Relaxed surfaces of HgTe2Se2Ta14 (P-4m2)

Miller indices refer to the conventional cell with roughly a = 4.8 Å, c = 17.4 Å. A slab's termination, or an adsorbate's site, needn't be the most stable one. Unless it was free, the lattice is the bulk crystal's, which may come from another functional.

A (001) slab (1 Hg, 2 Se, 14 Ta and 2 Te atoms), relaxed in r2SCAN+rVV10 with the first 10 atoms held:
19
Lattice="4.7613 0 0 0 4.7613 0 0 0 30.1467" pbc="T T F"
Ta 0 0 11.53
Ta 2.381 2.381 11.512
Ta 2.381 0 13.138
Ta 0 2.381 13.098
Ta 0 0 14.686
Ta 2.381 2.381 14.689
Ta 2.381 0 16.3
Ta 0 2.381 16.323
Ta 0 0 17.936
Ta 2.381 2.381 17.933
Hg 0 0 7.285
Te 0 2.381 9.921
Se 2.381 0 10.329
Ta 2.381 0 19.532
Ta 0 2.381 19.489
Ta 0 0 21.101
Ta 2.381 2.381 21.102
Se 0 2.381 22.286
Te 2.381 0 22.705

A (100) slab (3 Hg, 6 Se, 42 Ta and 6 Te atoms), relaxed in r2SCAN+rVV10 with the first 19 atoms held:
57
Lattice="4.7613 0 0 0 17.7226 0 0 0 26.8034" pbc="T T F"
Hg 0 0 12.211
Te 2.381 2.476 12.211
Ta 0 4.08 12.211
Ta 2.381 5.648 12.211
Ta 0 7.236 12.211
Ta 2.381 8.873 12.211
Ta 0 10.486 12.211
Ta 2.381 12.035 12.211
Ta 0 13.643 12.211
Se 2.381 14.842 12.211
Se 0 2.88 14.592
Ta 2.381 4.062 14.592
Ta 0 5.688 14.592
Ta 2.381 7.239 14.592
Ta 0 8.85 14.592
Ta 2.381 10.483 14.592
Ta 0 12.075 14.592
Ta 2.381 13.661 14.592
Te 0 15.247 14.592
Te 2.381 3.143 6.645
Se 2.381 14.39 6.924
Hg 0 0.109 7.307
Ta 2.381 11.859 7.548
Ta 0 13.458 7.548
Ta 0 4.306 7.554
Ta 2.381 5.831 7.563
Ta 0 7.283 7.644
Ta 0 10.443 7.638
Ta 2.381 8.862 7.661
Se 0 2.837 9.725
Ta 2.381 4.044 9.73
Ta 2.381 13.681 9.744
Te 0 15.271 9.728
Ta 0 5.684 9.879
Ta 2.381 7.263 9.936
Ta 0 8.863 9.921
Ta 2.381 10.462 9.933
Ta 0 12.078 9.86
Ta 2.381 5.644 16.933
Ta 0 7.257 16.868
Ta 2.381 8.855 16.883
Ta 0 10.457 16.869
Ta 2.381 12.031 16.921
Te 2.381 2.429 17.066
Ta 0 4.045 17.057
Ta 0 13.667 17.089
Se 2.381 14.869 17.083
Hg 0 17.499 17.6
Ta 0 8.851 19.146
Ta 2.381 4.252 19.231
Ta 2.381 7.271 19.163
Ta 2.381 10.428 19.16
Ta 0 11.881 19.246
Ta 2.381 13.407 19.247
Ta 0 5.855 19.251
Se 0 3.319 19.861
Te 0 14.59 20.127

A (001) slab (2 Hg, 4 Se, 28 Ta and 4 Te atoms), relaxed in r2SCAN+rVV10 with the first 28 atoms held:
38
Lattice="4.7613 0 0 0 9.5227 0 0 0 32.6226" pbc="T T F"
Ta 0 0 11.53
Ta 2.381 2.381 11.512
Ta 0 4.761 11.53
Ta 2.381 7.142 11.512
Ta 2.381 0 13.098
Ta 0 2.381 13.138
Ta 2.381 4.761 13.098
Ta 0 7.142 13.138
Ta 0 0 14.686
Ta 2.381 2.381 14.689
Ta 0 4.761 14.686
Ta 2.381 7.142 14.689
Ta 2.381 0 16.323
Ta 0 2.381 16.3
Ta 2.381 4.761 16.323
Ta 0 7.142 16.3
Ta 0 0 17.936
Ta 2.381 2.381 17.933
Ta 0 4.761 17.936
Ta 2.381 7.142 17.933
Ta 2.381 0 19.485
Ta 0 2.381 19.525
Ta 2.381 4.761 19.485
Ta 0 7.142 19.525
Ta 0 0 21.093
Ta 2.381 2.381 21.111
Ta 0 4.761 21.093
Ta 2.381 7.142 21.111
Hg 0 0 7.324
Te 2.381 0 9.926
Te 2.381 4.761 9.914
Se 0 2.378 10.332
Se 0 7.145 10.332
Se 2.381 0 22.285
Se 2.381 4.761 22.295
Te 0 2.378 22.704
Te 0 7.144 22.704
Hg 0 4.761 25.297

A (001) slab (2 Hg, 4 Se, 28 Ta and 4 Te atoms), relaxed in r2SCAN+rVV10:
38
Lattice="6.7336 0 0 0 6.7336 0 0 0 32.6226" pbc="T T F"
Hg 0 0 7.333
Te 1.686 1.686 9.916
Te 5.047 5.047 9.916
Se 5.053 1.681 10.327
Se 1.681 5.053 10.327
Ta 0 0 11.516
Ta 3.367 0 11.51
Ta 0 3.367 11.51
Ta 3.367 3.367 11.517
Ta 1.684 1.684 13.09
Ta 5.05 1.683 13.13
Ta 5.049 5.049 13.09
Ta 1.683 5.05 13.13
Ta 0 0 14.685
Ta 3.367 0 14.687
Ta 0 3.367 14.687
Ta 3.367 3.367 14.688
Ta 1.683 1.683 16.318
Ta 5.05 1.683 16.304
Ta 1.683 5.05 16.304
Ta 5.05 5.05 16.318
Ta 0 0 17.935
Ta 3.367 0 17.936
Ta 0 3.367 17.936
Ta 3.367 3.367 17.937
Ta 1.684 1.684 19.493
Ta 5.051 1.682 19.533
Ta 5.05 5.05 19.493
Ta 1.682 5.051 19.533
Ta 0 0 21.106
Ta 3.367 0 21.113
Ta 0 3.367 21.113
Ta 3.367 3.367 21.106
Se 1.686 1.686 22.296
Se 5.048 5.048 22.296
Te 5.053 1.681 22.706
Te 1.681 5.053 22.706
Hg 3.367 3.367 25.29

A (101) slab (3 Hg, 6 Se, 42 Ta and 6 Te atoms), relaxed in r2SCAN+rVV10 with the first 25 atoms held:
57
Lattice="4.7613 0 0 0 18.351 0 0 0 29.4993" pbc="T T F"
Se 0 0.929 12.048
Ta 2.381 10.387 12.124
Ta 2.381 2.07 12.355
Ta 0 11.94 12.542
Ta 0 3.64 12.777
Se 2.381 13.099 12.853
Ta 2.381 5.138 13.179
Ta 0 6.694 13.597
Hg 0 15.88 13.6
Ta 2.381 8.271 14.021
Te 2.381 18.271 14.242
Ta 0 9.808 14.434
Ta 0 1.469 14.659
Ta 2.381 11.34 14.845
Ta 2.381 2.984 15.065
Te 0 12.872 15.257
Ta 0 4.518 15.478
Ta 2.381 6.098 15.902
Ta 0 7.656 16.321
Se 0 18.044 16.647
Ta 2.381 9.152 16.723
Ta 2.381 0.834 16.953
Ta 0 10.705 17.14
Ta 0 2.405 17.375
Se 2.381 11.863 17.451
Se 0 2.742 7.074
Ta 2.381 3.481 7.921
Ta 0 5.031 8.318
Hg 0 17.059 8.66
Ta 2.381 6.374 8.768
Ta 0 7.903 9.197
Te 2.381 1.166 9.544
Ta 2.381 9.43 9.57
Ta 0 10.864 9.881
Te 0 13.722 9.866
Ta 0 2.713 9.973
Ta 2.381 12.344 10.327
Ta 2.381 4.22 10.505
Ta 0 5.762 10.985
Ta 2.381 7.308 11.375
Ta 0 8.843 11.805
Ta 2.381 3.95 17.691
Ta 0 5.485 18.122
Hg 0 14.822 18.209
Ta 2.381 7.031 18.514
Ta 0 8.576 19.003
Ta 0 0.446 19.182
Ta 2.381 10.089 19.53
Ta 2.381 1.929 19.61
Te 2.381 17.445 19.738
Ta 0 3.36 19.925
Te 0 11.625 19.965
Ta 2.381 4.891 20.296
Ta 0 6.416 20.728
Ta 2.381 7.759 21.179
Ta 0 9.303 21.594
Se 2.381 10.026 22.448

A (201) slab (5 Hg, 10 Se, 70 Ta and 10 Te atoms), relaxed in r2SCAN+rVV10 with the first 32 atoms held:
95
Lattice="4.7613 0 0 0 35.7635 0 0 0 26.3678" pbc="T T F"
Ta 2.381 10.073 11.205
Ta 0 27.958 11.206
Ta 0 11.65 11.417
Ta 2.381 29.492 11.412
Ta 2.381 13.222 11.628
Ta 0 31.086 11.626
Te 0 14.794 11.839
Se 2.381 32.275 11.785
Hg 0 35.13 12.169
Te 2.381 1.82 12.499
Se 0 20.103 12.552
Ta 0 3.41 12.712
Ta 2.381 21.274 12.71
Ta 2.381 4.964 12.921
Ta 0 22.885 12.926
Ta 0 6.538 13.132
Ta 2.381 24.423 13.133
Ta 0 26.019 13.347
Ta 2.381 8.16 13.35
Ta 0 9.759 13.565
Ta 2.381 27.638 13.565
Ta 2.381 11.294 13.771
Ta 0 29.215 13.777
Ta 0 12.887 13.985
Ta 2.381 30.787 13.988
Se 2.381 14.076 14.145
Te 0 32.359 14.199
Hg 0 16.931 14.528
Se 0 1.904 14.912
Te 2.381 19.385 14.858
Ta 2.381 3.075 15.069
Ta 0 20.974 15.072
Te 2.381 3.235 7.092
Se 0 21.263 7.389
Hg 0 0.186 7.595
Ta 0 4.284 8.126
Ta 2.381 22.111 8.127
Ta 2.381 5.792 8.333
Ta 0 23.699 8.325
Ta 0 7.215 8.603
Ta 2.381 25.09 8.597
Ta 2.381 8.786 8.772
Ta 0 26.664 8.767
Te 0 32.539 8.761
Se 2.381 14.374 8.916
Ta 0 10.348 8.992
Ta 2.381 28.227 8.988
Ta 2.381 11.776 9.077
Ta 0 29.699 9.088
Hg 0 17.336 9.257
Ta 0 13.374 9.363
Ta 2.381 31.215 9.371
Te 2.381 20.017 10.037
Se 0 2.538 10.094
Ta 2.381 3.726 10.246
Ta 0 21.605 10.264
Ta 0 5.333 10.614
Ta 2.381 23.172 10.595
Ta 2.381 6.9 10.867
Ta 0 24.779 10.862
Ta 0 8.476 11.059
Ta 2.381 26.355 11.055
Ta 0 4.705 15.226
Ta 2.381 22.551 15.234
Ta 2.381 6.274 15.398
Ta 0 24.158 15.402
Ta 0 7.846 15.62
Ta 2.381 25.728 15.621
Ta 2.381 9.42 15.823
Ta 0 27.307 15.82
Ta 0 11.016 16.11
Ta 2.381 28.864 16.079
Ta 2.381 12.579 16.434
Ta 0 30.46 16.462
Se 2.381 31.658 16.612
Te 0 14.148 16.675
Hg 0 34.493 17.121
Ta 0 3.01 17.306
Ta 2.381 20.858 17.297
Ta 2.381 4.523 17.541
Ta 0 22.446 17.561
Ta 0 5.97 17.658
Se 0 19.84 17.749
Ta 2.381 23.858 17.667
Ta 2.381 7.528 17.882
Ta 0 25.417 17.886
Te 2.381 1.71 17.992
Ta 0 9.088 18.09
Ta 2.381 26.98 18.085
Ta 2.381 10.473 18.373
Ta 0 28.405 18.366
Ta 0 12.055 18.593
Ta 2.381 29.916 18.57
Se 2.381 12.888 19.34
Te 0 30.985 19.581

A (201) slab (5 Hg, 10 Se, 70 Ta and 10 Te atoms), relaxed in r2SCAN+rVV10 with the first 39 atoms held:
95
Lattice="4.7613 0 0 0 35.7635 0 0 0 28.3976" pbc="T T F"
Hg 0 35.13 11.839
Te 2.381 1.82 12.169
Se 0 20.103 12.223
Ta 0 3.41 12.383
Ta 2.381 21.274 12.38
Ta 2.381 4.964 12.591
Ta 0 22.885 12.597
Ta 0 6.538 12.803
Ta 2.381 24.423 12.803
Ta 2.381 8.16 13.021
Ta 0 26.019 13.018
Ta 0 9.759 13.235
Ta 2.381 27.638 13.235
Ta 2.381 11.294 13.442
Ta 0 29.215 13.447
Ta 0 12.887 13.656
Ta 2.381 30.787 13.658
Se 2.381 14.076 13.815
Te 0 32.359 13.869
Hg 0 16.931 14.199
Te 2.381 19.385 14.528
Se 0 1.904 14.582
Ta 2.381 3.075 14.74
Ta 0 20.974 14.742
Ta 0 4.686 14.956
Ta 2.381 22.528 14.951
Ta 2.381 6.224 15.163
Ta 0 24.103 15.162
Ta 0 7.82 15.377
Ta 2.381 25.724 15.38
Ta 2.381 9.439 15.595
Ta 0 27.324 15.595
Ta 0 11.016 15.806
Ta 2.381 28.858 15.801
Ta 2.381 12.588 16.018
Ta 0 30.452 16.015
Te 0 14.16 16.229
Se 2.381 31.641 16.175
Hg 0 34.496 16.558
Te 2.381 3.229 6.755
Ta 0 4.264 7.799
Ta 2.381 5.774 8.008
Ta 0 7.203 8.283
Ta 2.381 8.762 8.509
Se 2.381 14.336 8.516
Ta 0 10.329 8.696
Ta 2.381 11.744 8.797
Ta 0 13.329 9.011
Te 2.381 20.692 9.17
Hg 0 17.685 9.393
Se 0 2.521 9.752
Ta 2.381 3.713 9.923
Ta 0 21.76 10.171
Ta 0 5.317 10.284
Ta 2.381 23.296 10.306
Ta 2.381 6.873 10.553
Ta 0 24.728 10.57
Ta 0 8.46 10.751
Ta 2.381 26.33 10.778
Ta 2.381 10.04 10.974
Ta 0 27.916 11.002
Se 2.381 31.943 10.98
Ta 0 11.651 11.118
Ta 2.381 29.328 11.091
Ta 2.381 13.256 11.216
Te 0 14.831 11.414
Ta 0 30.917 11.4
Te 2.381 1.161 16.985
Ta 2.381 20.83 16.988
Ta 0 2.752 17.187
Ta 2.381 4.346 17.275
Ta 0 22.418 17.317
Ta 0 5.95 17.422
Se 0 19.8 17.409
Ta 2.381 23.83 17.4
Ta 2.381 7.529 17.647
Ta 0 25.414 17.622
Ta 0 9.115 17.848
Ta 2.381 27.012 17.83
Ta 2.381 10.668 18.11
Ta 0 28.451 18.101
Ta 2.381 29.987 18.217
Ta 0 12.263 18.492
Se 2.381 13.463 18.645
Hg 0 16.269 19.17
Te 0 31.098 19.168
Ta 2.381 2.672 19.374
Ta 0 4.254 19.608
Ta 2.381 5.668 19.706
Se 0 1.659 19.87
Ta 0 7.23 19.898
Ta 2.381 8.785 20.12
Ta 0 10.215 20.396
Ta 2.381 11.725 20.597
Te 0 12.788 21.618

A (203) slab (5 Hg, 10 Se, 70 Ta and 10 Te atoms), relaxed in r2SCAN+rVV10 with the first 44 atoms held:
95
Lattice="4.7613 0 0 0 38.2151 0 0 0 28.506" pbc="T T F"
Te 2.381 0.517 11.866
Ta 0 7.319 12.041
Se 0 19.999 12.017
Ta 2.381 26.447 12.049
Se 2.381 13.766 12.072
Te 0 33.249 12.223
Ta 0 2.004 12.466
Ta 2.381 21.095 12.459
Ta 2.381 8.834 12.651
Ta 0 27.944 12.652
Ta 2.381 3.459 13.052
Hg 0 16.438 13.149
Ta 0 22.603 13.067
Ta 0 10.31 13.246
Ta 2.381 29.38 13.231
Ta 0 4.932 13.646
Ta 2.381 24.042 13.647
Ta 2.381 11.781 13.839
Ta 0 30.871 13.832
Te 2.381 18.734 14.074
Se 0 0.002 14.226
Ta 0 25.536 14.249
Ta 2.381 6.45 14.257
Se 2.381 31.984 14.28
Te 0 13.252 14.432
Ta 2.381 1.098 14.667
Ta 0 20.222 14.674
Ta 0 7.947 14.86
Ta 2.381 27.051 14.859
Ta 0 2.606 15.275
Ta 2.381 21.676 15.26
Ta 2.381 9.383 15.439
Hg 0 34.656 15.357
Ta 0 28.527 15.454
Ta 2.381 4.045 15.855
Ta 0 23.15 15.854
Ta 0 10.874 16.04
Ta 2.381 29.998 16.047
Te 2.381 36.952 16.282
Se 0 18.22 16.434
Ta 0 5.539 16.457
Se 2.381 11.987 16.489
Ta 2.381 24.667 16.465
Te 0 31.469 16.64
Te 2.381 3.214 6.973
Se 0 22.43 7.292
Ta 0 3.978 8.224
Ta 2.381 23.053 8.216
Ta 2.381 5.39 8.801
Ta 0 24.548 8.807
Ta 0 6.709 9.39
Ta 2.381 25.826 9.387
Te 2.381 20.546 9.556
Se 0 1.809 9.704
Ta 2.381 8.222 9.992
Ta 0 27.335 9.982
Hg 0 17.104 10.064
Ta 2.381 2.921 10.153
Ta 0 22.023 10.173
Ta 0 9.721 10.587
Ta 2.381 28.846 10.586
Hg 0 36.389 10.698
Ta 0 4.391 10.895
Ta 2.381 23.469 10.866
Ta 2.381 11.115 11.075
Ta 0 30.256 11.091
Ta 2.381 5.843 11.527
Ta 0 24.961 11.529
Ta 0 12.558 11.738
Ta 2.381 31.654 11.739
Ta 0 0.346 16.781
Ta 2.381 19.432 16.754
Ta 2.381 7.023 16.978
Ta 0 26.14 16.979
Ta 2.381 1.743 17.408
Ta 0 20.869 17.436
Ta 0 8.509 17.645
Hg 0 14.841 17.573
Ta 2.381 27.589 17.61
Ta 0 3.133 17.924
Ta 2.381 22.268 17.921
Ta 2.381 9.953 18.332
Ta 0 29.047 18.361
Ta 2.381 4.648 18.522
Ta 0 23.758 18.52
Se 2.381 30.159 18.806
Te 0 11.41 18.952
Ta 0 6.15 19.123
Ta 2.381 25.264 19.117
Ta 2.381 7.425 19.702
Ta 0 26.586 19.707
Ta 0 8.915 20.3
Ta 2.381 27.993 20.286
Se 2.381 9.538 21.221
Te 0 28.749 21.544

A (210) slab (5 Hg, 10 Se, 70 Ta and 10 Te atoms), relaxed in r2SCAN+rVV10 with the first 29 atoms held:
95
Lattice="10.6467 0 0 0 17.7226 0 0 0 25.5467" pbc="T T F"
Hg 2.129 0 11.709
Te 7.453 2.476 11.709
Ta 2.129 4.08 11.709
Ta 7.453 5.648 11.709
Ta 2.129 7.236 11.709
Ta 7.453 8.873 11.709
Ta 2.129 10.486 11.709
Ta 7.453 12.035 11.709
Ta 2.129 13.643 11.709
Se 7.453 14.842 11.709
Se 0 2.88 12.773
Ta 5.323 4.062 12.773
Ta 0 5.688 12.773
Ta 5.323 7.239 12.773
Ta 0 8.85 12.773
Ta 5.323 10.483 12.773
Ta 0 12.075 12.773
Ta 5.323 13.661 12.773
Te 0 15.247 12.773
Hg 8.517 0 13.838
Te 3.194 2.476 13.838
Ta 8.517 4.08 13.838
Ta 3.194 5.648 13.838
Ta 8.517 7.236 13.838
Ta 3.194 8.873 13.838
Ta 8.517 10.486 13.838
Ta 3.194 12.035 13.838
Ta 8.517 13.643 13.838
Se 3.194 14.842 13.838
Ta 0.028 4.593 7.598
Ta 0.143 13.145 7.584
Ta 0.153 7.354 7.676
Ta 0.186 10.386 7.676
Te 8.366 14.661 7.904
Se 8.359 3.306 8.129
Ta 8.57 5.92 8.539
Ta 8.626 11.851 8.523
Ta 3.058 13.165 8.541
Ta 3.152 4.589 8.574
Ta 3.137 7.311 8.617
Ta 8.609 8.868 8.592
Ta 3.164 10.435 8.623
Hg 6.604 0.015 9.335
Te 1.112 2.679 9.373
Se 1.077 14.747 9.454
Ta 6.435 4.272 9.616
Ta 6.39 7.267 9.61
Ta 6.405 10.461 9.598
Ta 6.504 13.407 9.621
Ta 1.037 5.74 9.706
Ta 1.059 8.858 9.729
Ta 1.035 11.955 9.73
Te 4.319 15.028 10.351
Hg 9.599 17.604 10.403
Se 4.297 3.022 10.462
Ta 9.553 4.027 10.588
Ta 4.256 12.005 10.648
Ta 9.552 13.701 10.551
Ta 4.252 5.768 10.679
Ta 9.574 7.288 10.723
Ta 4.258 8.866 10.657
Ta 9.579 10.445 10.714
Se 6.389 2.872 14.925
Ta 6.379 5.683 14.854
Ta 1.084 7.236 14.895
Ta 6.44 8.866 14.866
Ta 1.081 10.462 14.878
Ta 6.389 12.077 14.873
Ta 0.999 13.635 14.946
Te 6.395 15.221 14.934
Ta 1.026 4.082 14.951
Ta 4.3 7.309 15.75
Ta 4.295 10.413 15.748
Ta 9.566 5.735 15.917
Ta 9.585 8.85 15.884
Ta 9.609 11.91 15.96
Ta 4.227 4.021 16.081
Ta 4.233 13.676 16.06
Se 9.554 14.574 16.185
Te 9.564 2.801 16.289
Hg 4.254 0.153 16.489
Ta 7.346 4.311 16.915
Ta 7.395 7.296 16.95
Ta 2.183 8.864 16.896
Ta 7.403 13.43 16.912
Ta 2.487 5.865 16.979
Ta 7.381 10.421 16.955
Ta 2.473 11.851 16.967
Se 2.057 3.334 17.272
Te 2.022 14.601 17.438
Ta 5.081 8.865 17.791
Ta 5.177 5.918 17.885
Ta 5.14 11.767 17.914
Se 5.563 14.207 18.481
Te 5.513 3.301 18.724
